Relaxed structures from a DFT study of a recoiling N atom in Si3N4; β-Si3N4 structure, off the threefold axes, bonded to 3 Si, 182-atom cell at 0 K, 60° from pointing at a bonded neighbour, on a line that passes 1.4 Å from the N atom 2.5 Å ahead

They can include metastable forms, forms that only their symmetry keeps from distorting, and reference structures, such as a clean host or a free molecule. Many lattices were held, and may come from another functional. Learned potentials proposed many of the starting structures, and made any amorphous part.

A supercell after a recoil (104 N and 78 Si atoms), relaxed in r2SCAN:
182
Lattice="11.4032 6.5836 0 11.4032 -6.5836 2.9051 7.6021 0 -11.6204" pbc="T T T"
N 12.794 -0.16 -10.907
Si 10.085 1.252 -10.921
Si 13.076 1.542 -10.904
N 11.471 2.25 -10.873
N 16.291 2.27 -10.902
Si 18.809 3.986 -10.889
N 20.398 4.737 -10.867
N 13.959 1.858 -9.487
N 11.442 -2.089 -9.433
N 14.224 -2.094 -9.445
N 19.049 -2.14 -9.425
Si 9.845 -1.482 -9.417
Si 17.457 -1.446 -9.437
Si 12.845 -1.05 -9.418
Si 20.433 -1.098 -9.44
N 17.642 0.28 -9.443
N 21.473 2.057 -9.44
Si 15.448 2.725 -9.446
Si 23.062 2.755 -9.44
N 15.21 4.438 -9.427
N 18.004 4.48 -9.438
Si 16.578 5.49 -9.441
N 12.748 3.779 -8.38
Si 16.82 -5.001 -7.999
N 20.052 -4.39 -7.969
N 15.251 -4.296 -8.019
Si 15.032 -2.59 -7.99
Si 22.655 -2.586 -7.981
N 16.614 -1.887 -7.992
N 24.191 -1.821 -8.013
N 12.84 -0.108 -7.982
N 20.456 -0.14 -7.994
N 28.053 -0.143 -7.995
Si 9.924 1.027 -7.996
Si 17.656 1.226 -7.987
Si 25.285 1.236 -8
Si 20.639 1.585 -7.989
Si 13.002 1.721 -8.011
N 11.269 2.006 -8.047
N 16.272 2.263 -7.98
N 19.047 2.261 -7.99
N 23.87 2.253 -7.998
Si 18.802 3.968 -7.989
N 20.404 4.678 -7.983
N 16.659 6.442 -7.986
N 21.735 -2.176 -6.574
Si 12.82 -1.072 -6.551
N 25.315 0.301 -6.574
N 17.649 -4.551 -6.548
Si 19.221 -3.853 -6.539
N 11.449 -2.146 -6.531
N 14.225 -2.097 -6.537
N 19.02 -2.141 -6.536
Si 9.848 -1.523 -6.497
Si 25.007 -1.46 -6.484
Si 17.437 -1.448 -6.536
Si 20.397 -1.097 -6.549
N 9.937 0.19 -6.495
N 17.637 0.272 -6.538
N 13.883 2.001 -6.515
N 21.476 2.035 -6.539
Si 15.444 2.743 -6.528
Si 23.073 2.723 -6.532
N 15.261 4.463 -6.492
N 18.038 4.477 -6.525
Si 16.639 5.502 -6.527
Si 13.732 5.256 -6.424
Si 22.48 -2.862 -5.179
Si 16.827 -5 -5.085
N 12.474 -4.361 -5.08
N 19.996 -4.447 -5.108
N 15.256 -4.301 -5.089
Si 15.034 -2.596 -5.085
N 9.021 -1.966 -5.051
N 16.617 -1.892 -5.08
N 12.833 -0.157 -5.076
N 20.461 -0.157 -5.096
N 5.271 -0.135 -5.07
Si 10.063 1.203 -5.083
Si 17.662 1.214 -5.083
Si 25.297 1.216 -5.095
Si 13.047 1.559 -5.085
Si 20.643 1.568 -5.086
N 8.662 2.226 -5.087
N 11.453 2.237 -5.109
N 16.268 2.243 -5.077
N 19.048 2.241 -5.086
Si 11.257 3.959 -5.119
Si 18.829 3.952 -5.071
N 12.825 4.708 -5.051
N 24.249 -1.382 -4.936
N 19.063 -2.155 -3.655
N 21.827 -2.209 -3.686
Si 20.462 -1.126 -3.657
N 10.437 4.452 -3.654
N 17.659 -4.552 -3.627
Si 11.666 -3.859 -3.629
Si 19.245 -3.874 -3.628
N 11.446 -2.143 -3.62
N 14.234 -2.102 -3.624
Si 9.855 -1.471 -3.615
Si 17.473 -1.457 -3.637
Si 5.227 -1.091 -3.626
Si 12.822 -1.099 -3.627
N 10.03 0.259 -3.627
N 17.649 0.266 -3.633
N 25.363 0.369 -3.568
N 6.284 2.034 -3.623
N 13.874 2.027 -3.627
N 21.487 2.017 -3.637
Si 7.865 2.741 -3.632
Si 15.456 2.74 -3.63
N 15.243 4.458 -3.611
N 18.026 4.461 -3.622
Si 13.655 5.144 -3.599
Si 16.844 -4.993 -2.165
N 12.472 -4.326 -2.163
Si 7.437 -2.618 -2.171
Si 15.054 -2.576 -2.172
N 9.018 -1.907 -2.163
N 16.639 -1.885 -2.181
N 20.494 -0.166 -2.205
N 5.25 -0.144 -2.174
N 12.85 -0.144 -2.175
Si 10.065 1.219 -2.179
Si 17.672 1.218 -2.184
Si 5.446 1.58 -2.177
Si 13.037 1.578 -2.179
Si 20.651 1.565 -2.189
N 16.269 2.239 -2.179
N 19.06 2.249 -2.183
N 8.674 2.251 -2.179
N 11.448 2.257 -2.183
Si 11.229 3.971 -2.187
N 12.808 4.693 -2.156
Si 13.898 -5.303 -2.138
N 15.276 -4.279 -2.126
N 13.856 -6.296 -0.706
N 10.078 -4.557 -0.733
Si 11.654 -3.839 -0.72
N 6.621 -2.112 -0.724
N 11.445 -2.124 -0.708
N 14.235 -2.094 -0.721
N 19.057 -2.128 -0.737
Si 9.855 -1.447 -0.716
Si 17.469 -1.443 -0.727
Si 5.211 -1.105 -0.73
Si 12.828 -1.085 -0.72
Si 20.448 -1.101 -0.743
N 2.443 0.273 -0.715
N 10.04 0.277 -0.723
N 17.647 0.281 -0.728
N 6.287 2.021 -0.731
N 13.87 2.033 -0.724
Si 15.455 2.732 -0.73
Si 7.862 2.753 -0.726
N 15.23 4.445 -0.723
N 10.421 4.477 -0.733
Si 13.652 5.133 -0.714
Si 13.879 -5.347 0.733
N 12.468 -4.343 0.735
N 15.26 -4.316 0.748
Si 7.434 -2.6 0.729
Si 15.048 -2.597 0.728
N 9.019 -1.895 0.733
N 16.626 -1.887 0.72
N 12.856 -0.138 0.735
N 20.467 -0.144 0.709
Si 10.069 1.232 0.725
Si 17.674 1.237 0.718
Si 13.039 1.586 0.73
Si 20.64 1.581 0.715
N 11.456 2.275 0.726
N 16.266 2.259 0.727
N 19.055 2.272 0.714
N 10.071 -4.559 2.173
Si 11.647 -3.858 2.178
N 14.223 -2.13 2.178
N 19.036 -2.119 2.174
Si 17.45 -1.418 2.177
Si 20.42 -1.085 2.171
N 17.659 0.298 2.16
